Relaxed crystal structures

Li2Ca(O2)2 (C2/m), relaxed in r2SCAN+rVV10:
{"group": "C2/m", "cell": {"a": 6.05, "b": 4.149, "c": 5.785, "beta": 101.83}, "sites": [["Ca", "2a", 0, 0, 0], ["Li", "4i", 0.6502, 0, 0.405], ["O", "8j", 0.3352, 0.1807, 0.2648]]}

CaCl2O2 (P-3m1), relaxed in r2SCAN+rVV10:
{"group": "P-3m1", "cell": {"a": 3.737, "c": 7.858}, "sites": [["Ca", "1a", 0, 0, 0], ["O", "2d", "1/3", "2/3", 0.1231], ["Cl", "2d", "1/3", "2/3", 0.3391]]}

Ca2(O2)F2 (P63/mmc), relaxed in r2SCAN+rVV10:
{"group": "P6_3/mmc", "cell": {"a": 3.848, "c": 12.638}, "sites": [["Ca", "2a", 0, 0, 0], ["Ca", "2c", "1/3", "2/3", 0.25], ["F", "4f", "1/3", "2/3", 0.0599], ["O", "4e", 0, 0, 0.1913]]}

Ca2(O2)Cl2 (C2/m), relaxed in r2SCAN+rVV10:
{"group": "C2/m", "cell": {"a": 6.51, "b": 4.05, "c": 8.961, "beta": 95.6}, "sites": [["Ca", "4i", 0.2178, 0, 0.3304], ["O", "4i", 0.4286, 0, 0.5613], ["Cl", "4i", 0.8457, 0, 0.1661]]}

Na2Ca(O2)2 (Immm), relaxed in r2SCAN+rVV10:
{"group": "Immm", "cell": {"a": 3.281, "b": 5.222, "c": 11.88}, "sites": [["Ca", "2a", 0, 0, 0], ["Na", "4i", 0, 0, 0.2612], ["O", "8l", 0, 0.3556, 0.3691]]}

Ca4(O2)F6 (P63/mmc), relaxed in r2SCAN+rVV10:
{"group": "P6_3/mmc", "cell": {"a": 3.841, "c": 25.137}, "sites": [["Ca", "2a", 0, 0, 0], ["Ca", "4f", "1/3", "2/3", 0.1239], ["Ca", "2d", "1/3", "2/3", 0.75], ["F", "4f", "1/3", "2/3", 0.0311], ["F", "4e", 0, 0, 0.0929], ["F", "4f", "1/3", "2/3", 0.654], ["O", "4f", "1/3", "2/3", 0.2205]]}

Ca4(O2)F6 (Cmmm), relaxed in r2SCAN+rVV10:
{"group": "Cmmm", "cell": {"a": 8.02, "b": 10.188, "c": 3.852}, "sites": [["Ca", "4g", 0.2757, 0, 0], ["Ca", "4j", 0, 0.2233, 0.5], ["O", "4i", 0, 0.0737, 0], ["F", "4i", 0, 0.3512, 0], ["F", "8q", 0.2665, 0.1273, 0.5]]}

SrCa(O2)2 (C2/m), relaxed in r2SCAN+rVV10:
{"group": "C2/m", "cell": {"a": 6.243, "b": 4.25, "c": 6.272, "beta": 97.82}, "sites": [["Ca", "2a", 0, 0, 0], ["Sr", "2d", 0.5, 0, 0.5], ["O", "8j", 0.748, 0.1757, 0.2367]]}

Ca2(O2)F2 (C2/c), relaxed in r2SCAN+rVV10:
{"group": "C2/c", "cell": {"a": 6.674, "b": 3.745, "c": 12.439, "beta": 94.39}, "sites": [["Ca", "8f", 0.1467, 0.3972, 0.123], ["O", "8f", 0.9619, 0.8804, 0.0415], ["F", "8f", 0.1725, 0.4067, 0.3143]]}
